Relaxed surfaces of CaCu3Pt2Ru2O12 (Pmmn)

Miller indices refer to the conventional cell with roughly a = 7.5 Å, b = 7.5 Å, c = 7.5 Å. A slab's termination, or an adsorbate's site, needn't be the most stable one. Unless it was free, the lattice is the bulk crystal's, which may come from another functional.

A (100) slab (4 Ca, 12 Cu, 48 O, 8 Pt and 8 Ru atoms, net moment 15.9 μB), relaxed in r2SCAN with the first 40 atoms held:
80
Lattice="7.4585 0 0 0 7.4839 0 0 0 28.637" pbc="T T F"
O 2.293 5.598 11.237
O 5.166 5.598 11.237
O 3.729 0.677 11.427
O 3.729 3.231 11.366
Pt 1.865 0 11.811
Pt 5.594 0 11.811
Ru 1.865 3.742 11.811
Ru 5.594 3.742 11.811
O 0 6.807 12.195
O 0 4.253 12.255
O 1.436 1.886 12.385
O 6.022 1.886 12.385
Ca 3.729 1.839 13.674
Cu 0 1.876 13.674
O 2.439 4.125 13.674
O 5.02 4.125 13.674
Cu 0 5.557 13.674
Cu 3.729 5.562 13.674
O 2.457 7.008 13.674
O 5.002 7.008 13.674
O 1.436 1.886 14.963
O 6.022 1.886 14.963
O 0 4.253 15.093
O 0 6.807 15.153
Pt 1.865 0 15.537
Pt 5.594 0 15.537
Ru 1.865 3.742 15.537
Ru 5.594 3.742 15.537
O 3.729 0.677 15.921
O 3.729 3.231 15.982
O 2.293 5.598 16.111
O 5.166 5.598 16.111
O 1.273 0.476 17.401
O 6.186 0.476 17.401
Cu 0 1.922 17.401
Cu 3.729 1.926 17.401
O 1.29 3.359 17.401
O 6.168 3.359 17.401
Ca 0 5.645 17.401
Cu 3.729 5.608 17.401
O 1.59 1.961 7.413
O 5.867 1.961 7.413
O 7.458 7.007 7.482
O 7.458 4.183 7.787
Pt 1.847 0.079 7.942
Pt 5.61 0.078 7.942
Ru 1.805 3.642 8.167
Ru 5.652 3.642 8.167
O 2.225 5.606 8.528
O 5.232 5.606 8.528
O 3.728 0.478 8.571
O 3.728 3.275 8.608
Cu 3.729 5.646 9.827
Ca 7.457 5.809 9.751
Cu 3.729 1.882 9.913
O 1.263 0.49 9.997
O 6.193 0.491 9.997
Cu -0.001 1.864 10.041
O 1.292 3.277 9.976
O 6.166 3.278 9.976
O 2.209 5.622 18.623
O 5.274 5.626 18.592
O 3.729 0.561 18.746
O 3.737 3.294 18.756
Pt 5.56 0.016 19.286
Ru 5.561 3.759 19.26
Pt 1.921 7.465 19.323
Ru 1.936 3.817 19.355
O 0.032 4.379 19.707
O 0.019 7.152 20.027
O 1.764 1.891 20.091
O 5.674 1.901 20.085
Cu 7.451 1.875 20.399
Cu 6.654 5.647 20.9
O 2.579 4.196 21.043
O 5.202 4.333 21.088
Cu 3.795 5.634 21.125
O 2.575 7.059 21.147
Ca 3.706 1.647 21.168
O 5.181 6.961 21.199

A (100) slab (4 Ca, 12 Cu, 48 O, 8 Pt and 8 Ru atoms, net moment 15.9 μB), relaxed in r2SCAN with the first 40 atoms held:
80
Lattice="7.4585 0 0 0 7.4839 0 0 0 28.637" pbc="T T F"
O 1.59 1.961 6.163
O 5.867 1.961 6.163
O 7.458 7.007 6.232
O 7.458 4.183 6.537
Pt 1.847 0.079 6.692
Pt 5.61 0.078 6.692
Ru 1.805 3.642 6.917
Ru 5.652 3.642 6.917
O 3.728 0.478 7.321
O 2.225 5.606 7.278
O 5.232 5.606 7.278
O 3.728 3.275 7.358
Ca 7.457 5.809 8.501
Cu 3.729 5.646 8.577
O 1.263 0.49 8.747
O 6.193 0.491 8.747
Cu 3.729 1.882 8.663
O 1.292 3.277 8.726
O 6.166 3.278 8.726
Cu -0.001 1.864 8.791
O 2.293 5.598 9.987
O 5.166 5.598 9.987
O 3.729 3.231 10.116
O 3.729 0.677 10.177
Pt 1.865 0 10.561
Pt 5.594 0 10.561
Ru 1.865 3.742 10.561
Ru 5.594 3.742 10.561
O 0 6.807 10.945
O 0 4.253 11.005
O 1.436 1.886 11.135
O 6.022 1.886 11.135
Ca 3.729 1.839 12.424
Cu 0 1.876 12.424
O 2.439 4.125 12.424
O 5.02 4.125 12.424
Cu 0 5.557 12.424
Cu 3.729 5.562 12.424
O 2.457 7.008 12.424
O 5.002 7.008 12.424
O 1.418 1.875 13.73
O 6.026 1.891 13.71
O 0.008 4.248 13.847
O 7.44 6.796 13.918
Pt 5.584 0.012 14.291
Ru 1.874 3.72 14.294
Ru 5.603 3.743 14.28
Pt 1.839 7.474 14.299
O 3.705 0.699 14.615
O 3.744 3.238 14.712
O 2.295 5.579 14.842
O 5.118 5.6 14.785
Cu 3.741 1.93 16.102
Cu 7.457 1.934 16.144
Ca 0.071 5.553 16.126
Cu 3.745 5.644 16.121
O 1.138 0.376 16.184
O 5.993 0.715 16.154
O 1.346 3.299 16.18
O 6.207 3.395 16.154
O 5.332 5.657 17.286
O 3.717 0.518 17.42
O 2.235 5.623 17.37
O 3.762 3.295 17.486
Pt 5.563 0.039 18.017
Ru 5.571 3.777 17.998
Ru 1.965 3.815 18.106
Pt 1.921 7.468 18.07
O 0.058 4.388 18.459
O 1.77 1.896 18.839
O 5.667 1.918 18.833
O 0.025 7.199 18.796
Cu 7.45 1.89 19.139
Cu 6.673 5.668 19.63
O 2.613 4.197 19.795
O 5.224 4.351 19.823
Ca 3.709 1.66 19.924
Cu 3.819 5.643 19.867
O 5.202 6.96 19.931
O 2.611 7.076 19.884

A (100) slab with NH3 added as an adsorbate (4 Ca, 12 Cu, 3 H, 1 N, 48 O, 8 Pt and 8 Ru atoms, net moment 13.9 μB), relaxed in r2SCAN with the first 40 atoms held:
84
Lattice="7.4585 0 0 0 7.4839 0 0 0 28.637" pbc="T T F"
Ca 3.706 1.647 6.219
O 5.181 6.961 6.188
O 2.575 7.059 6.241
O 2.579 4.196 6.344
O 5.202 4.333 6.299
Cu 3.795 5.634 6.262
Cu 6.654 5.647 6.487
Cu 7.451 1.875 6.988
O 1.764 1.891 7.296
O 5.674 1.901 7.302
O 0.019 7.152 7.36
O 0.032 4.379 7.68
Ru 1.936 3.817 8.032
Pt 5.56 0.016 8.101
Ru 5.561 3.759 8.127
Pt 1.921 7.465 8.064
O 3.729 0.561 8.641
O 3.737 3.294 8.631
O 2.209 5.622 8.764
O 5.274 5.626 8.795
O 1.273 0.476 9.987
O 6.186 0.476 9.987
Cu 0 1.922 9.987
Cu 3.729 1.926 9.987
O 1.29 3.359 9.987
O 6.168 3.359 9.987
Ca 0 5.645 9.987
Cu 3.729 5.608 9.987
O 2.293 5.598 11.276
O 5.166 5.598 11.276
O 3.729 3.231 11.405
O 3.729 0.677 11.466
Pt 1.865 0 11.85
Pt 5.594 0 11.85
Ru 1.865 3.742 11.85
Ru 5.594 3.742 11.85
O 0 6.807 12.234
O 0 4.253 12.294
O 1.436 1.886 12.424
O 6.022 1.886 12.424
Cu 0.003 1.877 13.712
Ca 3.728 1.861 13.723
O 2.455 4.116 13.717
O 5.031 4.162 13.718
Cu 0.023 5.556 13.722
Cu 3.718 5.562 13.699
O 2.328 6.852 13.701
O 4.925 7.069 13.72
O 1.477 1.881 14.955
O 6.031 1.882 15.005
O 0.007 4.237 15.118
O 7.453 6.786 15.213
Ru 1.877 3.767 15.581
Ru 5.58 3.77 15.574
Pt 1.867 7.479 15.571
Pt 5.589 7.467 15.588
O 3.729 0.696 15.908
O 3.718 3.233 16.025
O 5.149 5.592 16.223
O 2.244 5.612 16.28
O 6.276 0.393 17.45
O 1.352 0.563 17.386
Cu 0.018 1.863 17.35
Cu 3.709 1.887 17.432
O 6.138 3.222 17.391
O 1.258 3.316 17.408
Cu 3.718 5.646 17.6
Ca 0.092 5.773 17.648
O 3.741 0.442 18.692
O 3.738 3.236 18.78
O 5.218 5.577 18.86
O 2.272 5.58 18.954
Ru 1.822 3.615 19.223
Ru 5.665 3.635 19.183
Pt 5.627 0.077 19.329
Pt 1.873 0.066 19.444
O 7.457 4.153 19.61
O 0.031 6.928 19.848
O 5.936 1.95 19.938
O 1.633 1.939 20.003
H 4.224 6.752 21.337
N 5.123 7.223 21.27
H 5.084 0.645 21.729
H 5.874 6.661 21.665

A (100) slab with NH3 added as an adsorbate (4 Ca, 12 Cu, 3 H, 1 N, 48 O, 8 Pt and 8 Ru atoms, net moment 15.9 μB), relaxed in r2SCAN with the first 40 atoms held:
84
Lattice="7.4585 0 0 0 7.4839 0 0 0 28.637" pbc="T T F"
Ca 3.706 1.647 6.219
O 5.181 6.961 6.188
O 2.575 7.059 6.241
O 2.579 4.196 6.344
O 5.202 4.333 6.299
Cu 3.795 5.634 6.262
Cu 6.654 5.647 6.487
Cu 7.451 1.875 6.988
O 1.764 1.891 7.296
O 5.674 1.901 7.302
O 0.019 7.152 7.36
O 0.032 4.379 7.68
Ru 1.936 3.817 8.032
Pt 5.56 0.016 8.101
Ru 5.561 3.759 8.127
Pt 1.921 7.465 8.064
O 3.729 0.561 8.641
O 3.737 3.294 8.631
O 2.209 5.622 8.764
O 5.274 5.626 8.795
O 1.273 0.476 9.987
O 6.186 0.476 9.987
Cu 0 1.922 9.987
Cu 3.729 1.926 9.987
O 1.29 3.359 9.987
O 6.168 3.359 9.987
Ca 0 5.645 9.987
Cu 3.729 5.608 9.987
O 2.293 5.598 11.276
O 5.166 5.598 11.276
O 3.729 3.231 11.405
O 3.729 0.677 11.466
Pt 1.865 0 11.85
Pt 5.594 0 11.85
Ru 1.865 3.742 11.85
Ru 5.594 3.742 11.85
O 0 6.807 12.234
O 0 4.253 12.294
O 1.436 1.886 12.424
O 6.022 1.886 12.424
Cu 0.007 1.886 13.714
Ca 3.717 1.85 13.747
O 2.455 4.119 13.727
O 5.038 4.16 13.726
Cu 0.019 5.557 13.721
Cu 3.719 5.558 13.693
O 2.362 6.884 13.708
O 4.933 7.037 13.689
O 1.484 1.886 14.959
O 6.018 1.901 14.987
O 0.018 4.237 15.122
O 7.449 6.798 15.195
Pt 1.856 0.001 15.585
Pt 5.588 0.003 15.562
Ru 1.885 3.778 15.603
Ru 5.591 3.772 15.6
O 3.725 0.689 15.967
O 3.726 3.235 16.048
O 5.132 5.61 16.201
O 2.233 5.619 16.313
Cu 7.442 1.887 17.339
O 1.266 0.529 17.391
O 6.191 0.506 17.364
O 1.289 3.276 17.421
O 6.148 3.291 17.415
Cu 3.745 1.896 17.499
Cu 3.733 5.68 17.617
Ca 7.454 5.837 17.653
O 3.739 0.505 18.848
O 3.734 3.293 18.813
O 5.273 5.653 18.836
O 2.279 5.624 18.988
Ru 1.808 3.663 19.228
Ru 5.639 3.697 19.301
Pt 1.856 0.108 19.492
Pt 5.623 0.109 19.473
O 0.016 4.227 19.616
O 1.602 1.99 20.016
O 5.93 1.973 19.977
O 0.006 7.04 19.961
H 4.322 4.955 21.19
N 5.116 4.324 21.251
H 5.912 4.844 21.609
H 4.908 3.542 21.861
